Relaxed structures: Pa-3 CuS2(100) on I4/mmm TiAl3(001)

4 cells of CuS2(100) on 9 of TiAl3(001), with [001] along [100]; the film is strained by −0.7% and −0.7% in the plane and +1.3% along its normal. The learned potential PET-MAD placed the film on the substrate, for up to three pairs of terminations. DFT then relaxed up to 6 Å on each side of the interface, with the rest of the substrate held and the rest of the film rigid, and the same atoms of each slab alone.

The interface (81 Al, 32 Cu, 64 S and 27 Ti atoms), relaxed in r2SCAN+rVV10:
204
Lattice="11.4469 0 0 0 11.4469 0 0 0 35.84" pbc="T T F"
Al 1.906 0.002 6.503
Al 5.721 0.002 6.503
Al 9.537 0.002 6.503
Al 0 1.908 6.503
Al 3.816 1.908 6.503
Al 7.631 1.908 6.503
Al 1.906 3.818 6.503
Al 5.721 3.818 6.503
Al 9.537 3.818 6.503
Al 0 5.724 6.503
Al 3.816 5.724 6.503
Al 7.631 5.724 6.503
Al 1.906 7.633 6.503
Al 5.721 7.633 6.503
Al 9.537 7.633 6.503
Al 0 9.539 6.503
Al 3.816 9.539 6.503
Al 7.631 9.539 6.503
Ti 0.001 3.814 8.543
Ti 3.817 3.814 8.543
Ti 7.632 3.814 8.543
Ti 0.001 7.63 8.543
Ti 3.817 7.63 8.543
Ti 7.632 7.63 8.543
Ti 0.001 11.446 8.543
Ti 3.817 11.446 8.543
Ti 7.632 11.446 8.543
Al 1.907 1.907 8.602
Al 5.723 1.907 8.602
Al 9.539 1.907 8.602
Al 1.907 5.723 8.602
Al 5.723 5.723 8.602
Al 9.539 5.723 8.602
Al 1.907 9.539 8.602
Al 5.723 9.539 8.602
Al 9.539 9.539 8.602
Al 1.907 0 10.689
Al 5.723 0 10.689
Al 9.538 0 10.689
Al 0 1.907 10.689
Al 3.815 1.907 10.689
Al 7.631 1.907 10.689
Al 1.907 3.816 10.689
Al 5.723 3.816 10.689
Al 9.538 3.816 10.689
Al 0 5.723 10.689
Al 3.815 5.723 10.689
Al 7.631 5.723 10.689
Al 1.907 7.632 10.689
Al 5.723 7.632 10.689
Al 9.538 7.632 10.689
Al 0 9.538 10.689
Al 3.815 9.538 10.689
Al 7.631 9.538 10.689
Al 3.827 0.01 12.828
Al 7.619 0.006 12.811
Ti 1.907 1.904 12.842
Ti 5.722 1.915 12.834
Ti 9.546 1.898 12.828
Al 0.003 3.811 12.82
Al 3.8 3.81 12.819
Al 7.644 3.813 12.802
Ti 1.903 5.717 12.844
Ti 5.718 5.706 12.817
Ti 9.549 5.721 12.822
Al 0.002 7.635 12.805
Al 3.816 7.626 12.818
Al 7.621 7.617 12.805
Ti 1.921 9.549 12.816
Ti 5.718 9.546 12.843
Ti 9.519 9.533 12.812
Al -0.001 11.437 12.794
Al 1.912 0.009 14.894
Al 0.019 1.885 14.941
Al 7.642 1.927 14.944
Al 5.727 3.808 14.862
Al 9.558 3.816 14.939
Al 0.019 5.725 14.928
Al 7.633 5.695 14.945
Al 1.911 7.639 14.912
Al 5.723 7.613 14.919
Al 9.526 7.608 14.939
Al 0.011 9.536 14.888
Al 7.546 9.524 14.89
Al 9.521 11.423 14.91
Al 5.719 0.015 15.005
Al 3.795 1.922 14.98
Al 1.89 3.816 15.012
Al 3.797 5.69 14.958
Al 3.857 9.56 14.969
Al 9.325 9.534 16.785
Al 9.62 1.855 16.93
Al 5.733 5.628 16.878
Al 1.999 9.651 16.895
Al 5.703 2.07 16.96
Al 9.582 5.713 16.989
Ti 3.798 7.599 17.01
Al 1.865 1.786 17.073
Ti 0.074 7.779 17.089
Ti 7.58 0.23 17.176
Ti 0.008 3.701 17.179
Ti 7.752 3.712 17.159
Al 1.919 5.741 17.21
Ti 7.605 7.507 17.161
Ti 11.371 11.294 17.151
Ti 3.964 0.105 17.302
Ti 3.676 3.79 17.273
Al 5.705 9.514 17.288
S 5.85 4.052 18.523
S 11.403 5.784 18.461
S 5.543 7.297 18.54
S 10.779 9.472 18.517
S 7.705 9.677 18.479
S 2.125 8.053 18.591
S 1.807 11.277 18.619
S 3.82 1.968 18.838
S 7.841 1.688 19.011
S 11.331 2.57 19.331
S 3.024 5.099 19.277
S 4.751 10.31 19.317
S 8.569 6.814 19.449
Cu 5.73 0.884 19.729
Cu 2.029 3.14 19.824
Cu 10.796 0.615 20.232
Cu 2.8 9.511 20.228
Cu 8.162 3.463 20.349
Cu 5.112 5.919 20.297
Cu 10.554 6.003 20.446
Cu 8.512 8.965 20.445
S 7.421 5.605 20.729
S 10.559 9.9 20.711
S 10.352 3.822 20.821
S 4.912 1.22 21.969
S 1.949 2.729 22.107
S 2.017 8.666 22.141
S 4.697 6.908 22.299
S 10.477 1.172 22.43
S 10.558 6.956 22.393
S 7.598 8.564 22.39
S 7.592 2.8 22.457
Cu 2.608 0.637 22.994
Cu 5.378 3.36 22.988
Cu 11.148 3.411 22.979
Cu 8.17 6.284 22.964
Cu 2.552 6.389 22.997
Cu 5.402 9.147 23.01
Cu 11.166 9.223 22.953
Cu 8.277 0.588 23.055
S 6.045 11.417 23.147
S 3.172 4.012 23.15
S 3.191 9.817 23.397
S 5.869 5.71 23.51
S 0.356 5.753 23.491
S 8.801 9.766 23.539
S 0.291 11.435 23.511
S 8.789 4.032 23.569
S 3.131 1.182 25.231
S 8.854 1.182 25.231
S 0.271 2.873 25.239
S 5.994 2.873 25.239
S 3.131 6.906 25.231
S 8.854 6.906 25.231
S 0.271 8.597 25.239
S 5.994 8.597 25.239
Cu 5.394 0.621 25.853
Cu 11.118 0.621 25.853
Cu 2.533 3.436 25.853
Cu 8.256 3.436 25.853
Cu 5.394 6.345 25.853
Cu 11.118 6.345 25.853
Cu 2.533 9.159 25.853
Cu 8.256 9.159 25.853
S 4.796 4.059 26.364
S 10.52 4.059 26.364
S 1.934 5.718 26.359
S 7.658 5.718 26.359
S 4.796 9.783 26.364
S 10.52 9.783 26.364
S 1.934 11.442 26.359
S 7.658 11.442 26.359
S 4.877 1.195 28.28
S 10.6 1.195 28.28
S 2.018 2.864 28.276
S 7.741 2.864 28.276
S 4.877 6.918 28.28
S 10.6 6.918 28.28
S 2.018 8.587 28.276
S 7.741 8.587 28.276
Cu 2.597 0.494 28.556
Cu 8.32 0.494 28.556
Cu 5.459 3.56 28.559
Cu 11.182 3.56 28.559
Cu 2.597 6.218 28.556
Cu 8.32 6.218 28.556
Cu 5.459 9.284 28.559
Cu 11.182 9.284 28.559
S 3.259 4.067 29.353
S 8.983 4.067 29.353
S 0.4 5.715 29.35
S 6.123 5.715 29.35
S 3.259 9.79 29.353
S 8.983 9.79 29.353
S 0.4 11.438 29.35
S 6.123 11.438 29.35

The strained slab of Pa-3 CuS2(100) alone (32 Cu and 64 S atoms), relaxed in r2SCAN+rVV10:
96
Lattice="11.4469 0 0 0 11.4469 0 0 0 23.04" pbc="T T F"
S 3.28 1.201 6.565
S 9.004 1.201 6.565
S 0.419 2.804 6.564
S 6.143 2.804 6.564
S 3.28 6.924 6.565
S 9.004 6.924 6.565
S 0.419 8.527 6.564
S 6.143 8.527 6.564
Cu 5.478 0.661 7.318
Cu 11.201 0.661 7.318
Cu 2.616 3.343 7.319
Cu 8.34 3.343 7.319
Cu 5.478 6.385 7.318
Cu 11.201 6.385 7.318
Cu 2.616 9.066 7.319
Cu 8.34 9.066 7.319
S 4.903 4.029 7.638
S 10.626 4.029 7.638
S 2.042 5.699 7.641
S 7.765 5.699 7.641
S 4.903 9.752 7.638
S 10.626 9.752 7.638
S 2.042 11.423 7.641
S 7.765 11.423 7.641
S 4.827 1.172 9.537
S 10.55 1.172 9.537
S 1.964 2.833 9.538
S 7.687 2.833 9.538
S 4.827 6.895 9.537
S 10.55 6.895 9.537
S 1.964 8.557 9.538
S 7.687 8.557 9.538
Cu 2.558 0.557 10.067
Cu 8.282 0.557 10.067
Cu 5.42 3.447 10.069
Cu 11.143 3.447 10.069
Cu 2.558 6.281 10.067
Cu 8.282 6.281 10.067
Cu 5.42 9.17 10.069
Cu 11.143 9.17 10.069
S 3.148 4.018 10.676
S 8.872 4.018 10.676
S 0.285 5.709 10.676
S 6.009 5.709 10.676
S 3.148 9.742 10.676
S 8.872 9.742 10.676
S 0.285 11.432 10.676
S 6.009 11.432 10.676
S 3.152 1.157 12.378
S 8.875 1.157 12.378
S 0.292 2.847 12.385
S 6.015 2.847 12.385
S 3.152 6.88 12.378
S 8.875 6.88 12.378
S 0.292 8.571 12.385
S 6.015 8.571 12.385
Cu 5.415 0.596 12.999
Cu 11.139 0.596 12.999
Cu 2.554 3.41 13
Cu 8.277 3.41 13
Cu 5.415 6.319 12.999
Cu 11.139 6.319 12.999
Cu 2.554 9.133 13
Cu 8.277 9.133 13
S 4.817 4.034 13.511
S 10.541 4.034 13.511
S 1.955 5.692 13.506
S 7.678 5.692 13.506
S 4.817 9.757 13.511
S 10.541 9.757 13.511
S 1.955 11.416 13.506
S 7.678 11.416 13.506
S 4.897 1.169 15.426
S 10.621 1.169 15.426
S 2.038 2.838 15.422
S 7.762 2.838 15.422
S 4.897 6.893 15.426
S 10.621 6.893 15.426
S 2.038 8.561 15.422
S 7.762 8.561 15.422
Cu 2.618 0.468 15.702
Cu 8.341 0.468 15.702
Cu 5.479 3.535 15.706
Cu 11.203 3.535 15.706
Cu 2.618 6.192 15.702
Cu 8.341 6.192 15.702
Cu 5.479 9.258 15.706
Cu 11.203 9.258 15.706
S 3.28 4.041 16.499
S 9.003 4.041 16.499
S 0.421 5.689 16.497
S 6.144 5.689 16.497
S 3.28 9.764 16.499
S 9.003 9.764 16.499
S 0.421 11.413 16.497
S 6.144 11.413 16.497

The interface (81 Al, 32 Cu, 64 S and 27 Ti atoms), relaxed in r2SCAN+rVV10:
204
Lattice="11.4469 0 0 0 11.4469 0 0 0 36" pbc="T T F"
Al 3.814 3.811 6.517
Al 7.629 3.811 6.517
Al 11.445 3.811 6.517
Al 3.814 7.627 6.517
Al 7.629 7.627 6.517
Al 11.445 7.627 6.517
Al 3.814 11.442 6.517
Al 7.629 11.442 6.517
Al 11.445 11.442 6.517
Ti 1.906 1.902 6.622
Ti 5.721 1.902 6.622
Ti 9.537 1.902 6.622
Ti 1.906 5.718 6.622
Ti 5.721 5.718 6.622
Ti 9.537 5.718 6.622
Ti 1.906 9.534 6.622
Ti 5.721 9.534 6.622
Ti 9.537 9.534 6.622
Al 3.814 1.909 8.667
Al 7.63 1.909 8.667
Al 11.445 1.909 8.667
Al 1.904 3.814 8.667
Al 5.72 3.814 8.667
Al 9.535 3.814 8.667
Al 3.814 5.724 8.667
Al 7.63 5.724 8.667
Al 11.445 5.724 8.667
Al 1.904 7.63 8.667
Al 5.72 7.63 8.667
Al 9.535 7.63 8.667
Al 3.814 9.54 8.667
Al 7.63 9.54 8.667
Al 11.445 9.54 8.667
Al 1.904 11.445 8.667
Al 5.72 11.445 8.667
Al 9.535 11.445 8.667
Al 1.907 1.908 10.805
Al 5.722 1.908 10.805
Al 9.538 1.908 10.805
Al 1.907 5.723 10.805
Al 5.722 5.723 10.805
Al 9.538 5.723 10.805
Al 1.907 9.539 10.805
Al 5.722 9.539 10.805
Al 9.538 9.539 10.805
Ti 0 0 10.869
Ti 3.815 0 10.869
Ti 7.631 0 10.869
Ti 0 3.816 10.869
Ti 3.815 3.816 10.869
Ti 7.631 3.816 10.869
Ti 0 7.631 10.869
Ti 3.815 7.631 10.869
Ti 7.631 7.631 10.869
Al 1.913 0.007 12.958
Al 5.735 0.002 12.987
Al 9.539 0.003 12.963
Al 0 1.928 12.973
Al 3.82 1.913 12.972
Al 7.635 1.918 12.984
Al 1.909 3.821 12.987
Al 5.732 3.817 12.981
Al 9.534 3.827 12.99
Al 3.829 5.716 12.984
Al 7.627 5.733 12.999
Al 11.444 5.712 12.98
Al 1.924 7.618 12.967
Al 5.739 7.627 12.997
Al 9.525 7.624 12.984
Al 0.002 9.532 12.952
Al 3.833 9.532 12.977
Al 7.63 9.526 12.99
Al 11.436 11.445 14.94
Al 3.829 0.005 14.996
Al 7.644 0.005 15.027
Al 3.861 3.8 15.015
Al 0.001 7.597 14.986
Al 3.82 7.622 15.019
Ti 1.913 1.937 15.103
Ti 9.569 1.931 15.149
Al 0.004 3.832 15.083
Al 7.651 3.806 15.061
Ti 5.726 5.729 15.144
Al 7.62 7.623 15.137
Ti 1.923 9.528 15.057
Ti 9.542 9.523 15.088
Ti 5.74 1.877 15.18
Ti 1.935 5.686 15.183
Ti 9.522 5.731 15.239
Ti 5.728 9.552 15.253
Al 1.831 11.445 16.904
Al 1.86 7.638 17.048
Al 0.03 9.501 16.983
Al 9.588 11.424 16.988
Al 0.046 1.91 17.138
Al 3.795 1.919 17.082
Al 1.925 3.794 17.141
Al 5.832 3.794 17.071
Al 3.853 5.706 17.122
Al 9.603 7.687 17.094
Al 3.752 9.547 17.088
Al 7.671 9.615 17.101
Al 7.71 1.854 17.154
Al 9.477 3.814 17.175
Al 0.011 5.739 17.152
Al 7.58 5.729 17.235
Al 5.686 7.621 17.196
Al 5.723 0.032 17.252
S 3.399 0.022 18.544
S 11.412 11.297 18.457
S 3.58 7.643 18.611
S 4.231 3.731 18.71
S 1.184 2.822 19.111
S 8.909 2.598 19.177
S 6.549 6.642 19.173
S 0.351 6.28 19.353
S 9.672 8.205 19.353
S 8.071 9.543 19.398
S 6.298 0.53 19.588
Cu 5.636 2.644 20.267
Cu 1.67 4.641 20.432
Cu 8.253 5.784 20.386
Cu 10.901 3.099 20.498
Cu 6.128 8.558 20.485
Cu 8.462 0.012 20.563
S 7.669 3.544 20.591
S 10.441 5.294 20.69
Cu 11.303 9.057 20.721
Cu 3.015 10.962 20.743
S 5.279 10.632 20.89
S 2.025 9.033 20.971
S 10.596 11.12 21.117
S 2.09 5.966 22.172
S 4.871 2.33 22.37
S 2.143 0.673 22.488
S 7.753 6.374 22.544
S 4.954 7.884 22.454
S 7.775 0.633 22.623
S 10.626 2.311 22.556
S 10.637 7.972 22.652
Cu 8.366 2.909 23.1
Cu 11.269 5.724 23.089
Cu 2.67 8.649 23.148
Cu 11.223 0.032 23.243
Cu 2.7 2.82 23.21
Cu 5.517 5.734 23.224
Cu 5.565 11.418 23.156
Cu 8.396 8.541 23.282
S 6.098 3.491 23.556
S 3.273 5.042 23.567
S 0.407 3.478 23.695
S 8.959 5.154 23.665
S 6.119 9.071 23.683
S 0.412 9.099 23.829
S 8.919 10.851 23.788
S 3.283 10.966 23.757
S 0.387 0.574 25.428
S 6.11 0.574 25.428
S 3.25 2.264 25.436
S 8.974 2.264 25.436
S 0.387 6.297 25.428
S 6.11 6.297 25.428
S 3.25 7.988 25.436
S 8.974 7.988 25.436
Cu 2.65 0.013 26.05
Cu 8.374 0.013 26.05
Cu 2.65 5.736 26.05
Cu 8.374 5.736 26.05
Cu 5.512 2.827 26.05
Cu 11.236 2.827 26.05
Cu 5.512 8.55 26.05
Cu 11.236 8.55 26.05
S 2.052 3.45 26.561
S 7.776 3.45 26.561
S 4.913 5.109 26.556
S 10.637 5.109 26.556
S 2.052 9.174 26.561
S 7.776 9.174 26.561
S 4.913 10.833 26.556
S 10.637 10.833 26.556
S 2.133 0.586 28.477
S 7.856 0.586 28.477
S 4.997 2.255 28.473
S 10.72 2.255 28.473
S 2.133 6.31 28.477
S 7.856 6.31 28.477
S 4.997 7.978 28.473
S 10.72 7.978 28.473
Cu 2.715 2.952 28.756
Cu 8.438 2.952 28.756
Cu 5.576 5.609 28.753
Cu 11.3 5.609 28.753
Cu 2.715 8.675 28.756
Cu 8.438 8.675 28.756
Cu 5.576 11.332 28.753
Cu 11.3 11.332 28.753
S 0.515 3.458 29.55
S 6.239 3.458 29.55
S 3.379 5.106 29.547
S 9.103 5.106 29.547
S 0.515 9.181 29.55
S 6.239 9.181 29.55
S 3.379 10.83 29.547
S 9.103 10.83 29.547
